Relaxed crystal structures

KO3 (I4/mcm), relaxed in r2SCAN+rVV10:
{"group": "I4/mcm", "cell": {"a": 8.528, "c": 6.971}, "sites": [["K", "4a", 0, 0, 0.25], ["K", "4b", 0, 0.5, 0.25], ["O", "8h", 0.2211, 0.7211, 0], ["O", "16k", 0.066, 0.7518, 0]]}

KF2 (R-3m), relaxed in r2SCAN+rVV10:
{"group": "R-3m", "cell": {"a": 4.74, "c": 7.265}, "sites": [["K", "3b", 0, 0, 0.5], ["F", "6c", 0, 0, 0.133]]}

K2SO4 (P-3m1), relaxed in r2SCAN+rVV10:
{"group": "P-3m1", "cell": {"a": 5.813, "c": 7.425}, "sites": [["K", "1a", 0, 0, 0], ["K", "1b", 0, 0, 0.5], ["K", "2d", "1/3", "2/3", 0.1715], ["S", "2d", "1/3", "2/3", 0.7107], ["O", "2d", "1/3", "2/3", 0.5139], ["O", "6i", 0.195, 0.805, 0.7823]]}

KF3 (Pnma), relaxed in r2SCAN+rVV10:
{"group": "Pnma", "cell": {"a": 7.046, "b": 4.859, "c": 6.987}, "sites": [["K", "4c", 0.1933, 0.25, 0.0539], ["F", "4c", 0.1218, 0.25, 0.5722], ["F", "4c", 0.3154, 0.25, 0.4021], ["F", "4c", 0.4544, 0.25, 0.7659]]}

K2F5 (C2/m), relaxed in r2SCAN+rVV10:
{"group": "C2/m", "cell": {"a": 8.014, "b": 3.77, "c": 7.774, "beta": 105.14}, "sites": [["K", "4i", 0.5369, 0, 0.2856], ["F", "2a", 0, 0, 0], ["F", "4i", 0.1976, 0, 0.1526], ["F", "4i", 0.8774, 0, 0.4434]]}
